Relaxed point defects in TiSi17N24 (Pm)

Each is one defect in a periodic cell, named by the atoms that it adds and removes. Nearby atoms may have rearranged, and its site needn't be the most stable one. Unless it was free, the lattice is the bulk crystal's, which may come from another functional.

One Si vacancy (N72Si50Ti3, charge -4), loosely relaxed in r2SCAN:
125
Lattice="3.7941 -8.7861 -6.6121 -7.6283 -8.7861 -0.0231 -3.8342 8.7861 -6.6352" pbc="T T T"
N -2.472 -2.938 -13.066
Si -2.452 -4.393 -12.099
Si -2.471 -1.5 -12.066
Si -5.408 -7.333 -11.733
Si -5.435 -4.407 -11.748
N -6.193 -8.788 -11.377
N -6.277 -5.862 -11.331
N -3.804 -7.303 -11.098
N -3.838 -4.393 -11.062
N -1.035 -4.394 -11.099
N -3.878 -1.474 -11.052
N -1.14 -1.621 -11.037
N -1.137 1.579 -11.035
Si -7.857 -5.87 -10.582
Si -0.233 -2.958 -10.559
Ti -0.242 -0.018 -10.388
Si -3.665 -10.27 -9.339
Si -3.659 -7.3 -9.341
Si -3.64 -4.404 -9.322
Si -3.661 -1.47 -9.324
Si -3.657 1.465 -9.325
N -2.754 -11.742 -8.872
N -2.742 -8.785 -8.913
N -7.657 -5.838 -8.868
N -2.75 -5.824 -8.88
N -5.17 -10.423 -8.758
N -0.013 -5.885 -8.845
N -7.648 -2.986 -8.838
N -0.036 -2.988 -8.845
N -2.845 -2.923 -8.813
N -2.897 0 -8.794
N -2.845 2.925 -8.807
N -5.16 -7.168 -8.747
N -0.087 -0.012 -8.663
N -5.219 -13.226 -8.607
N 0.019 -8.79 -8.647
N -5.218 -4.367 -8.624
N -5.26 -1.464 -8.644
N -5.259 1.484 -8.647
Si -6.031 -11.678 -8.203
Si -6.026 -5.912 -8.203
Si -6.058 -2.945 -8.179
Si -6.095 0.006 -8.205
Si -6.063 2.955 -8.186
Si 1.577 -5.871 -8.144
Si -1.409 -11.719 -7.814
Si -1.451 -8.785 -7.759
Si -1.41 -5.846 -7.812
Si -9.039 -2.942 -7.815
Si -1.414 -2.925 -7.809
Si -9.032 -0.003 -7.817
Si -1.45 -0.003 -7.758
Si -1.402 2.918 -7.804
N -9.078 -4.405 -6.866
N -9.057 -1.482 -6.879
N -9.051 1.477 -6.883
N -1.429 -13.172 -6.846
N -1.471 -10.273 -6.838
N -1.475 -7.297 -6.838
N -1.447 -4.392 -6.842
N -1.514 -1.49 -6.822
N -1.513 1.485 -6.82
N -6.276 -11.745 -6.462
N -6.278 -5.832 -6.461
N -6.246 -2.934 -6.464
N -6.175 0.008 -6.456
N -6.236 2.956 -6.472
N 1.352 -5.872 -6.423
N 1.457 -8.797 -6.334
N -5.793 -8.786 -5.959
Si -6.234 -10.307 -5.464
Si -6.238 -7.268 -5.46
Si -6.248 -4.391 -5.5
Si 1.396 -4.398 -5.48
Si -6.263 -1.479 -5.527
Si -6.261 1.493 -5.531
Si 1.364 -7.304 -5.431
Si -1.633 -10.262 -5.109
Si -1.63 -7.317 -5.11
Si -9.226 -4.386 -5.131
Si -1.584 -4.389 -5.109
Si -9.206 -1.461 -5.116
Si -1.602 -1.474 -5.103
Si -1.608 1.484 -5.101
N -2.452 -8.788 -4.736
N -10.077 -2.936 -4.716
N -2.382 0.003 -4.653
N -2.438 -11.741 -4.645
N -2.428 -5.835 -4.636
N -2.422 -2.94 -4.631
N -2.434 2.949 -4.635
N -4.824 -13.232 -4.479
N -4.822 -4.343 -4.487
N -4.87 -1.572 -4.525
N -7.601 -1.472 -4.481
N -4.875 1.611 -4.525
N -7.669 -7.273 -4.433
N -0.043 -7.325 -4.414
N -7.631 -4.38 -4.443
N 0.01 -4.408 -4.419
N -0.036 -1.515 -4.413
N -4.975 -10.552 -4.345
N -4.971 -7.025 -4.346
Ti -4.299 -8.791 -4.174
Si -4.024 -2.932 -3.963
Si -4.028 2.971 -3.954
Si -4.017 -11.823 -3.912
Si -4.016 -5.754 -3.921
Ti -4.115 0.019 -3.892
Si -7.421 -7.312 -2.727
Si -7.437 -4.379 -2.707
Si 0.211 -4.397 -2.696
Si 0.214 -1.475 -2.709
N -6.602 -8.788 -2.244
N -3.84 -8.778 -2.213
N -6.629 -5.852 -2.191
N -3.814 -5.774 -2.208
N -3.802 -2.9 -2.238
N 1.001 -2.942 -2.166
N -1.382 -4.378 -2
N -1.359 -1.462 -1.944
N -1.364 1.445 -1.94
Si -2.218 -2.92 -1.54
Si -2.174 -0.006 -1.445
Si -5.215 -5.85 -1.186

One Si vacancy (N72Si50Ti3, charge -3, atomic moments summing to 0.7 μB), loosely relaxed in r2SCAN:
125
Lattice="3.7941 -8.7861 -6.6121 -7.6283 -8.7861 -0.0231 -3.8342 8.7861 -6.6352" pbc="T T T"
N -2.467 -2.935 -13.066
Si -2.454 -4.391 -12.102
Si -2.473 -1.496 -12.073
Si -5.41 -7.329 -11.749
Si -5.434 -4.407 -11.75
N -6.196 -8.788 -11.369
N -6.274 -5.866 -11.325
N -3.811 -7.311 -11.099
N -3.839 -4.396 -11.062
N -1.04 -4.387 -11.093
N -3.873 -1.474 -11.052
N -1.129 -1.602 -11.037
N -1.126 1.565 -11.037
Si -7.854 -5.87 -10.587
Si -0.232 -2.956 -10.563
Ti -0.237 -0.015 -10.408
Si -3.647 -10.256 -9.352
Si -3.642 -7.314 -9.354
Si -3.645 -4.408 -9.327
Si -3.656 -1.472 -9.326
Si -3.652 1.464 -9.327
N -2.776 -11.73 -8.865
N -2.737 -8.785 -8.92
N -7.661 -5.872 -8.867
N -2.769 -5.837 -8.875
N -0.019 -5.869 -8.846
N -7.648 -2.998 -8.839
N -0.04 -2.951 -8.844
N -2.847 -2.931 -8.817
N -2.864 -0.002 -8.81
N -2.843 2.925 -8.81
N -5.156 -10.399 -8.717
N 0.018 -8.783 -8.654
N -5.148 -7.189 -8.715
N -5.23 -13.205 -8.614
N -7.642 -8.797 -8.646
N -5.224 -4.386 -8.625
N -5.251 -1.467 -8.64
N -5.25 1.478 -8.642
Si -6.048 -11.674 -8.186
Si -6.041 -5.917 -8.186
Si -6.058 -2.95 -8.179
Si -6.095 0.002 -8.205
Si -6.062 2.951 -8.188
Si 1.573 -5.863 -8.146
Si -1.414 -11.717 -7.812
Si -1.443 -8.785 -7.757
Si -1.415 -5.849 -7.81
Si -9.042 -2.943 -7.818
Si -1.424 -2.932 -7.806
Si -9.033 -0.002 -7.826
Si -1.413 2.922 -7.802
Si -1.442 -0.004 -7.745
N -9.078 -4.404 -6.865
N -9.06 -1.479 -6.883
N -9.056 1.477 -6.887
N -1.435 -13.17 -6.847
N -1.47 -10.271 -6.839
N -1.474 -7.299 -6.839
N -1.448 -4.394 -6.844
N -1.5 -1.491 -6.827
N -1.499 1.483 -6.825
N -6.28 -11.742 -6.457
N -6.283 -5.838 -6.456
N -6.248 -2.939 -6.464
N -6.179 0.008 -6.455
N -6.238 2.957 -6.473
N 1.359 -5.868 -6.423
N 1.458 -8.795 -6.339
N -5.804 -8.789 -5.97
Si -6.236 -10.303 -5.455
Si -6.24 -7.275 -5.452
Si -6.248 -4.394 -5.497
Si 1.393 -4.398 -5.475
Si -6.264 -1.481 -5.532
Si -6.26 1.494 -5.534
Si 1.362 -7.305 -5.437
Si -1.63 -10.264 -5.109
Si -1.629 -7.316 -5.109
Si -9.227 -4.386 -5.131
Si -1.587 -4.389 -5.109
Si -9.209 -1.464 -5.134
Si -1.601 -1.475 -5.102
Si -1.607 1.484 -5.099
N -2.445 -8.789 -4.733
N -10.075 -2.931 -4.71
N -2.384 0.002 -4.664
N -2.435 -11.742 -4.643
N -2.428 -5.836 -4.636
N -2.427 -2.938 -4.639
N -2.438 2.948 -4.641
N -4.825 -13.236 -4.476
N -4.827 -4.347 -4.484
N -4.88 -1.575 -4.519
N -7.609 -1.469 -4.483
N -4.883 1.614 -4.518
N -7.671 -7.274 -4.431
N -0.038 -7.324 -4.415
N -7.633 -4.379 -4.443
N 0.007 -4.407 -4.419
N -0.038 -1.513 -4.41
N -4.972 -10.551 -4.343
N -4.971 -7.031 -4.344
Ti -4.289 -8.792 -4.173
Si -4.027 -2.934 -3.964
Si -4.031 2.974 -3.956
Si -4.015 -11.823 -3.913
Si -4.017 -5.758 -3.92
Ti -4.116 0.018 -3.898
Si -7.423 -7.309 -2.726
Si -7.441 -4.378 -2.711
Si 0.208 -4.395 -2.696
Si 0.212 -1.474 -2.706
N -6.605 -8.786 -2.243
N -3.838 -8.784 -2.216
N -6.634 -5.845 -2.191
N -3.814 -5.779 -2.208
N -3.81 -2.9 -2.239
N 1 -2.942 -2.166
N -1.385 -4.378 -2.001
N -1.363 -1.46 -1.949
N -1.369 1.454 -1.947
Si -2.222 -2.918 -1.542
Si -2.175 -0.002 -1.452
Si -5.216 -5.847 -1.189

One interstitial N atom (N73Si51Ti3, charge +1), loosely relaxed in r2SCAN:
127
Lattice="3.7941 -8.7861 -6.6121 -7.6283 -8.7861 -0.0231 -3.8342 8.7861 -6.6352" pbc="T T T"
N -2.487 -2.954 -13.104
Si -2.451 -4.395 -12.13
Si -2.503 -1.511 -12.139
Si -5.342 -7.028 -11.762
Si -5.42 -4.27 -11.767
N -6.256 -5.681 -11.293
N -3.829 -7.298 -11.056
N -3.831 -4.368 -11.078
N -1.043 -4.422 -11.113
N -1.153 -1.66 -11.117
N -3.866 -1.462 -11.076
N -1.149 1.658 -11.122
N -6.414 -9.401 -10.992
N -6.41 -8.162 -10.987
Si -7.869 -5.795 -10.619
Si -0.241 -2.992 -10.594
Ti -0.592 0.001 -10.325
Si -3.627 -4.39 -9.351
Si -3.609 -1.481 -9.37
Si -3.607 1.476 -9.37
Si -3.609 -10.255 -9.328
Si -3.608 -7.31 -9.327
N -2.676 -0.006 -8.957
N -2.772 -8.782 -8.879
N -7.653 -5.874 -8.892
N -0.027 -5.848 -8.857
N -7.645 -2.934 -8.867
N -0.03 -2.925 -8.866
N -2.818 -11.715 -8.837
N -2.819 -5.847 -8.839
N -2.815 -2.936 -8.847
N -2.811 2.927 -8.847
N 0.022 -8.779 -8.689
N -7.609 0.001 -8.674
N -5.218 -13.171 -8.647
N -5.206 -10.236 -8.629
N -7.617 -8.797 -8.589
N -5.206 -7.333 -8.628
N -5.217 -4.394 -8.645
N -5.173 -1.456 -8.601
N -5.17 1.449 -8.6
Si -6.066 -11.715 -8.2
Si -6.063 -5.855 -8.202
Si 1.571 -5.849 -8.18
Si -6.043 -2.93 -8.195
Si -6.042 2.923 -8.194
Si -5.996 -8.785 -8.066
Si -5.995 -0.003 -8.112
Si -1.404 -11.698 -7.821
Si -1.411 -8.771 -7.762
Si -1.41 -5.844 -7.811
Si -9.041 -2.967 -7.837
Si -1.417 -2.94 -7.811
Si -1.411 2.907 -7.819
Si -9.039 -0.001 -7.746
Si -1.433 -0.016 -7.676
N -1.432 -13.146 -6.863
N -1.464 -10.246 -6.854
N -1.467 -7.295 -6.851
N -9.055 -4.431 -6.884
N -1.444 -4.391 -6.855
N -9.102 -1.503 -6.84
N -1.497 -1.505 -6.816
N -9.107 1.502 -6.838
N -1.493 1.472 -6.817
N -6.261 -11.709 -6.478
N -6.256 -5.855 -6.479
N 1.349 -5.824 -6.467
N -6.261 -2.947 -6.474
N -6.267 2.93 -6.475
N 1.452 -8.783 -6.367
N -6.152 -0.008 -6.379
N -6.122 -8.783 -6.349
Si -6.269 -10.286 -5.48
Si -6.267 -7.281 -5.482
Si 1.331 -7.267 -5.503
Si -6.237 -4.404 -5.511
Si 1.38 -4.38 -5.491
Si -6.241 -1.509 -5.509
Si -6.245 1.493 -5.509
Si -9.132 -1.756 -5.152
Si -1.614 -10.213 -5.126
Si -1.613 -7.289 -5.123
Si -9.208 -4.511 -5.149
Si -1.589 -4.397 -5.118
Si -1.594 -1.509 -5.085
Si -1.593 1.437 -5.086
N -2.441 -11.649 -4.652
N -2.4 -8.754 -4.692
N -10.049 -3.101 -4.679
N -2.367 -0.033 -4.669
N -2.434 -5.84 -4.649
N -2.422 -2.957 -4.631
N -2.428 2.872 -4.628
N -4.84 -13.152 -4.491
N -7.617 -4.421 -4.462
N -4.833 -4.394 -4.489
N -4.897 -1.623 -4.48
N -4.904 1.593 -4.474
N -4.918 -10.382 -4.445
N -7.634 -7.324 -4.432
N -0.03 -7.305 -4.439
N -4.915 -7.161 -4.45
N 0.005 -4.392 -4.437
N -7.619 -1.493 -4.445
N -0.007 -1.483 -4.408
Si -4.031 -11.736 -3.955
Si -4.023 -5.81 -3.954
Si -4.019 -2.978 -3.963
Si -4.03 2.951 -3.96
Ti -4.116 -8.771 -3.907
Ti -4.097 -0.014 -3.928
Si -7.405 -7.317 -2.712
Si -7.421 -4.391 -2.732
Si 0.212 -4.399 -2.716
Si 0.225 -1.473 -2.69
N -6.56 -8.787 -2.222
N -3.81 -5.855 -2.231
N -6.612 -5.845 -2.215
N -3.814 -2.927 -2.25
N 1.019 -2.944 -2.192
N -1.376 -4.402 -2.007
N -1.356 -1.465 -1.968
N -1.358 1.466 -1.967
Si -2.218 -2.937 -1.57
Si -2.167 0.001 -1.482
Si -5.208 -5.823 -1.204

One interstitial N atom (N73Si51Ti3, charge +3), loosely relaxed in r2SCAN:
127
Lattice="3.7941 -8.7861 -6.6121 -7.6283 -8.7861 -0.0231 -3.8342 8.7861 -6.6352" pbc="T T T"
N -2.505 -2.919 -13.068
Si -2.463 -4.378 -12.094
Si -2.408 -1.486 -12.149
Si -5.442 -4.43 -11.754
Si -5.45 -7.312 -11.717
N -6.226 -8.793 -11.301
N -6.283 -5.858 -11.267
N -1.05 -4.389 -11.09
N -3.855 -4.283 -11.056
N -3.869 -7.275 -11.042
N -1.151 -1.614 -11.046
N -3.928 -1.311 -11.036
N -1.15 1.608 -11.049
Si -7.876 -5.817 -10.571
Si -0.239 -2.976 -10.556
N -4.517 0.004 -10.63
Ti -0.307 -0.004 -10.513
Si -3.628 -10.264 -9.335
Si -3.631 -7.304 -9.334
Si -3.652 -4.373 -9.326
Si -3.631 -1.465 -9.169
Si -3.63 1.473 -9.168
N -2.789 -8.782 -8.881
N -0.015 -5.856 -8.854
N -7.657 -5.848 -8.862
N -2.831 -5.827 -8.852
N -7.67 -2.913 -8.862
N -2.822 -11.731 -8.847
N -2.823 -2.926 -8.81
N -0.023 -2.935 -8.843
N -2.759 0.004 -8.812
N -2.82 2.932 -8.811
N -7.598 -8.784 -8.703
N 0.024 -8.788 -8.694
N -5.21 -13.194 -8.617
N -5.193 -10.26 -8.586
N -5.196 -7.32 -8.591
N -5.237 -4.382 -8.631
N -7.592 0.001 -8.6
N -5.216 -1.468 -8.533
N -5.213 1.481 -8.526
Si -6.053 -11.729 -8.186
Si -6.058 -5.855 -8.184
Si 1.58 -5.865 -8.175
Si -6.083 -2.941 -8.153
Si -5.991 -8.79 -8.113
Si -6.079 2.953 -8.147
Si -5.994 0.005 -8.02
Si -1.422 -5.812 -7.855
Si -1.423 -11.757 -7.847
Si -1.426 -8.785 -7.817
Si -9.059 -2.942 -7.809
Si -1.397 -2.925 -7.795
Si -1.401 2.941 -7.782
Si -9.047 -0.008 -7.691
Si -1.373 0.007 -7.717
N -1.513 -10.273 -6.893
N -1.518 -7.294 -6.898
N -9.08 -4.391 -6.861
N -1.441 -4.389 -6.852
N -1.451 -13.185 -6.849
N -9.136 -1.493 -6.836
N -1.445 -1.479 -6.828
N -9.132 1.48 -6.836
N -1.445 1.487 -6.825
N -6.275 -11.748 -6.463
N -6.261 -5.839 -6.466
N -6.173 -8.791 -6.388
N 1.443 -8.787 -6.368
N 1.328 -5.869 -6.438
N -6.295 -2.942 -6.446
N -6.306 2.961 -6.438
N -6.16 0.007 -6.317
Si -6.272 -10.293 -5.526
Si -6.27 -7.288 -5.524
Si 1.427 -7.301 -5.517
Si -6.264 -4.393 -5.491
Si 1.37 -4.406 -5.474
Si -6.286 -1.509 -5.463
Si -6.288 1.519 -5.462
Si -1.726 -10.394 -5.243
Si -1.724 -7.179 -5.248
Si -9.231 -4.393 -5.125
Si -1.599 -4.356 -5.124
Si -9.24 -1.492 -5.103
Si -1.589 -1.469 -5.103
Si -1.587 1.488 -5.099
N -2.473 -11.771 -4.659
N -2.461 -5.801 -4.656
N -10.072 -2.943 -4.652
N -2.358 0.007 -4.67
N -2.065 -8.785 -4.564
N -2.42 -2.923 -4.635
N -2.424 2.936 -4.635
N -4.861 -13.19 -4.468
N -4.859 -10.383 -4.524
N -4.852 -7.196 -4.52
N -4.848 -4.387 -4.472
N -4.907 -1.613 -4.464
N -4.913 1.622 -4.464
N -0.093 -7.475 -4.401
N -7.62 -7.312 -4.449
N -0.015 -4.491 -4.423
N -7.64 -4.401 -4.447
N -7.658 -1.479 -4.43
N 0.004 -1.507 -4.427
Si -4.026 -2.965 -3.96
Ti -4.104 0.006 -3.96
Si -4.022 2.973 -3.966
Si -4.063 -11.774 -3.934
Si -4.056 -5.799 -3.935
Ti -4.369 -8.792 -3.694
Si -7.384 -7.305 -2.747
Si -7.425 -4.401 -2.734
Si 0.199 -4.404 -2.691
Si 0.243 -1.49 -2.723
N -6.427 -8.792 -2.368
N -6.592 -5.854 -2.237
N -3.827 -5.871 -2.226
N -3.808 -2.934 -2.237
N 1.027 -2.95 -2.218
N -1.386 -4.388 -1.975
N -1.321 -1.454 -1.949
N -1.321 1.449 -1.95
Si -2.217 -2.92 -1.555
Si -2.167 -0.001 -1.513
Si -5.22 -5.862 -1.179

One interstitial N atom (N73Si51Ti3, charge -1), loosely relaxed in r2SCAN:
127
Lattice="3.7941 -8.7861 -6.6121 -7.6283 -8.7861 -0.0231 -3.8342 8.7861 -6.6352" pbc="T T T"
N -2.486 -2.929 -13.075
Si -2.473 -4.378 -12.095
Si -2.487 -1.486 -12.107
Si -5.441 -7.313 -11.715
Si -5.435 -4.426 -11.746
N -6.22 -8.79 -11.287
N -6.266 -5.858 -11.251
N -1.05 -4.38 -11.091
N -1.12 -1.607 -11.088
N -3.868 -1.474 -11.063
N -1.111 1.617 -11.093
N -3.85 -7.311 -11.045
N -3.847 -4.383 -11.047
Si -7.87 -5.813 -10.582
Si -0.24 -2.962 -10.562
Ti -0.328 0.007 -10.527
Si -3.614 -10.248 -9.333
Si -3.616 -7.307 -9.328
Si -3.634 -4.385 -9.324
Si -3.638 -1.465 -9.338
Si -3.617 1.504 -9.311
N -7.651 -5.848 -8.863
N -7.658 -2.94 -8.863
N -2.771 0.006 -8.885
N -2.789 2.97 -8.851
N -2.822 -11.721 -8.835
N -2.774 -8.778 -8.846
N -2.82 -5.842 -8.817
N -0.032 -5.837 -8.85
N -2.817 -2.924 -8.836
N -0.025 -2.911 -8.846
N -7.612 -8.771 -8.694
N 0.011 -8.768 -8.685
N -5.222 -13.169 -8.63
N -5.194 -10.237 -8.594
N -5.196 -7.315 -8.589
N -5.218 -4.386 -8.615
N -5.194 -1.478 -8.586
N -7.718 -0.035 -8.598
N -5.089 1.55 -8.397
Si -6.043 0.045 -8.275
Si -6.057 -11.703 -8.182
Si -6.057 -5.846 -8.178
Si 1.56 -5.84 -8.161
Si -6.062 -2.92 -8.173
Si -6.008 -8.776 -8.094
Si -6.037 2.961 -8.14
Si -1.404 -11.746 -7.836
Si -1.411 -5.847 -7.785
Si -9.053 -2.923 -7.819
Si -1.416 -2.916 -7.809
Si -1.429 0.015 -7.754
Si -1.413 2.953 -7.799
Si -1.412 -8.769 -7.728
Si -9.125 -0.007 -7.71
N -1.442 -13.19 -6.851
N -1.42 -10.305 -6.885
N -9.081 -4.381 -6.861
N -1.429 -4.367 -6.862
N -1.441 -7.286 -6.808
N -9.167 -1.497 -6.823
N -1.469 -1.463 -6.844
N -9.15 1.49 -6.829
N -1.474 1.496 -6.839
N -6.265 -11.713 -6.463
N -6.28 -5.832 -6.461
N -6.287 -2.933 -6.458
N -6.165 -8.773 -6.364
N 1.457 -8.771 -6.351
N 1.358 -5.828 -6.442
N -6.176 0.013 -6.422
N -6.319 2.973 -6.437
Si -6.259 -10.277 -5.471
Si -6.28 -7.269 -5.483
Si 1.338 -7.266 -5.462
Si -6.255 -4.379 -5.493
Si 1.376 -4.379 -5.474
Si -6.284 -1.464 -5.523
Si -6.284 1.491 -5.519
Si -1.58 -10.376 -5.178
Si -9.23 -4.388 -5.127
Si -1.601 -4.36 -5.133
Si -9.238 -1.485 -5.1
Si -1.605 -1.456 -5.116
Si -1.613 1.492 -5.11
N -2.481 -8.938 -4.992
Si -1.639 -7.308 -5.023
N -2.44 -11.773 -4.657
N -2.452 -5.779 -4.7
N -2.437 -2.909 -4.664
N -2.391 0.016 -4.69
N -10.059 -2.943 -4.635
N -2.442 2.947 -4.643
N -4.841 -13.182 -4.48
N -4.935 -7.131 -4.453
N -4.847 -4.374 -4.474
N -4.922 -1.596 -4.479
N -4.922 1.624 -4.479
N -4.924 -10.408 -4.439
N -7.659 -7.297 -4.439
N -0.011 -7.278 -4.403
N -7.637 -4.393 -4.445
N -0.009 -4.365 -4.431
N -7.644 -1.469 -4.438
N -0.026 -1.461 -4.42
Si -4.04 -11.749 -3.956
Si -4.012 -5.798 -3.954
Si -4.031 -2.952 -3.977
Si -4.042 2.977 -3.957
Ti -4.122 0.013 -3.932
Ti -4.14 -8.731 -3.848
N -2.281 -8.251 -3.638
Si -7.429 -7.304 -2.721
Si -7.426 -4.391 -2.724
Si 0.208 -4.373 -2.707
Si 0.202 -1.459 -2.704
N -3.81 -2.943 -2.257
N -6.612 -8.774 -2.23
N -3.798 -5.858 -2.225
N -6.616 -5.848 -2.214
N 1.008 -2.916 -2.193
N -1.374 -4.368 -1.981
N -1.376 -1.449 -1.964
N -1.377 1.481 -1.964
Si -2.226 -2.917 -1.551
Si -2.184 0.016 -1.473
Si -5.202 -5.866 -1.189

One interstitial N atom (N73Si51Ti3, charge -3), loosely relaxed in r2SCAN:
127
Lattice="3.7941 -8.7861 -6.6121 -7.6283 -8.7861 -0.0231 -3.8342 8.7861 -6.6352" pbc="T T T"
N -2.43 -2.955 -13.073
Si -2.457 -4.392 -12.095
Si -2.503 -1.505 -12.103
Si -5.418 -7.299 -11.727
Si -5.426 -4.348 -11.735
N -6.209 -8.78 -11.297
N -6.249 -5.831 -11.262
N -1.032 -4.389 -11.091
N -1.106 -1.615 -11.083
N -1.104 1.624 -11.078
N -3.832 -7.314 -11.041
N -3.83 -4.384 -11.036
N -3.838 -1.488 -11.042
Si -7.849 -5.812 -10.576
Si -0.228 -2.966 -10.558
Ti -0.323 0.004 -10.534
Si -3.584 -10.251 -9.321
Si -3.585 -7.325 -9.322
Si -3.605 -4.402 -9.314
Si -3.611 -1.486 -9.329
Si -3.61 1.488 -9.326
N 0.002 -5.796 -8.879
N -2.752 0.001 -8.866
N -2.793 -11.722 -8.8
N -2.758 -8.788 -8.834
N -7.632 -5.86 -8.85
N -2.788 -5.858 -8.804
N -7.63 -2.954 -8.836
N -2.777 -2.947 -8.833
N -0.006 -2.911 -8.835
N -7.716 -0.008 -8.795
N -2.777 2.954 -8.832
N -7.594 -8.78 -8.688
N -5.204 -13.164 -8.62
N -5.176 -10.246 -8.582
N -0.068 -8.785 -8.601
N -5.175 -7.327 -8.575
N -5.19 -4.416 -8.59
N -5.108 -1.546 -8.471
Si -6.028 -0.003 -8.482
N -5.106 1.539 -8.469
Si -6.042 -11.705 -8.168
Si -6.038 -5.867 -8.158
Si 1.573 -5.84 -8.16
Si -5.99 -8.787 -8.081
Si -6.027 -2.946 -8.14
Si -6.029 2.939 -8.148
Si -1.349 -11.74 -7.788
Si -1.349 -5.837 -7.79
Si -9.029 -2.923 -7.809
Si -1.397 -2.923 -7.787
Si -9.053 -0.004 -7.791
Si -1.398 2.938 -7.786
Si -1.413 0.005 -7.744
Si -1.587 -8.787 -7.449
N -9.064 -4.389 -6.852
N -1.427 -13.205 -6.835
N -1.21 -10.396 -6.799
N -1.199 -7.179 -6.8
N -1.41 -4.37 -6.843
N -9.097 -1.48 -6.842
N -1.452 -1.468 -6.822
N -9.095 1.47 -6.842
N -1.456 1.48 -6.821
N -6.219 -0.003 -6.475
N -6.256 -11.717 -6.447
N -6.281 -5.856 -6.44
N 1.421 -5.818 -6.438
N -6.295 -2.967 -6.433
N -6.286 2.957 -6.438
N -6.158 -8.788 -6.344
N 1.507 -8.78 -6.333
N -2.664 -8.781 -5.852
Si 1.334 -7.271 -5.466
Si -6.251 -4.4 -5.473
Si 1.4 -4.387 -5.459
Si -6.27 -1.461 -5.542
Si -6.27 1.456 -5.543
Si -6.269 -10.288 -5.447
Si -6.272 -7.288 -5.446
Si -1.663 -10.115 -5.058
Si -1.66 -7.454 -5.057
Si -9.216 -4.397 -5.117
Si -1.59 -4.435 -5.11
Si -9.212 -1.47 -5.114
Si -1.617 -1.478 -5.089
Si -1.618 1.456 -5.087
N -2.429 -2.958 -4.664
N -10.045 -2.938 -4.651
N -2.432 2.934 -4.656
N -2.438 -11.694 -4.627
N -2.438 -5.874 -4.636
N -2.412 -0.009 -4.648
N -4.826 -13.172 -4.45
N -4.836 -4.404 -4.47
N -4.915 -1.617 -4.482
N -4.914 1.605 -4.479
N -4.925 -10.41 -4.423
N -7.659 -7.316 -4.416
N -0.001 -7.289 -4.404
N -4.926 -7.162 -4.426
N -7.626 -4.406 -4.419
N 0.012 -4.389 -4.417
N -7.626 -1.475 -4.428
N -0.029 -1.479 -4.394
Ti -3.953 -8.786 -4.163
Si -4.027 -2.973 -3.975
Si -4.032 2.961 -3.972
Si -4.014 -11.741 -3.923
Si -4.016 -5.828 -3.93
Ti -4.162 -0.008 -3.812
N -2.035 -8.784 -3.704
Si -7.439 -7.324 -2.69
Si -7.403 -4.389 -2.695
Si 0.222 -4.387 -2.693
Si 0.19 -1.459 -2.668
N -3.794 -2.98 -2.266
N -6.655 -8.784 -2.167
N -6.618 -5.861 -2.186
N -3.799 -5.853 -2.207
N 1.014 -2.921 -2.168
N -1.362 -4.383 -1.983
N -1.402 -1.457 -1.967
N -1.403 1.469 -1.969
Si -2.221 -2.934 -1.548
Si -2.244 0.005 -1.459
Si -5.192 -5.872 -1.17
